Relaxed structures from a DFT study of gaseous BMe(NMe2); name: (dimethylamido)(methyl)boron

They can include metastable forms and fragments. An ion may have rearranged or come apart. Learned potentials proposed many of the starting structures.

The neutral form of BMe(NMe2) (1 B, 3 C, 9 H and 1 N atoms, doublet), relaxed in ωB97X-D3(BJ):
14
pbc="F F F"
B 0.484 0.048 -1.09
C -0.521 0.847 -1.999
H -0.654 1.876 -1.618
H -1.518 0.37 -2.001
H -0.191 0.925 -3.045
C 1.349 -1.006 1.003
N 0.347 -0.261 0.254
C -0.805 0.126 1.061
H 2.185 -1.265 0.341
H 0.918 -1.936 1.414
H 1.734 -0.407 1.846
H -0.493 0.764 1.906
H -1.528 0.683 0.453
H -1.308 -0.765 1.475

The cation of BMe(NMe2) (1 B, 3 C, 9 H and 1 N atoms, charge +1, singlet), relaxed in ωB97X-D3(BJ):
14
pbc="F F F"
B 0.243 0.754 0.35
C 0.666 2.08 0.918
H 1.615 2 1.471
H -0.117 2.51 1.563
H 0.825 2.777 0.073
C -0.253 -0.603 -1.627
N -0.128 -0.401 -0.165
C -0.441 -1.57 0.689
H -1.289 -0.886 -1.859
H 0.436 -1.403 -1.935
H 0.001 0.321 -2.164
H -1.481 -1.874 0.506
H -0.318 -1.314 1.75
H 0.243 -2.391 0.431

The anion of BMe(NMe2) (1 B, 3 C, 9 H and 1 N atoms, charge -1, singlet), relaxed in ωB97X-D3(BJ):
14
pbc="F F F"
B 0.647 -0.014 -1.197
C -0.53 0.827 -1.925
H -0.675 1.822 -1.446
H -1.505 0.29 -1.875
H -0.32 1.01 -2.988
C 1.324 -1.001 1.02
N 0.389 -0.265 0.195
C -0.773 0.147 0.962
H 2.179 -1.289 0.394
H 0.86 -1.918 1.446
H 1.688 -0.388 1.873
H -0.49 0.796 1.817
H -1.481 0.706 0.335
H -1.312 -0.724 1.39
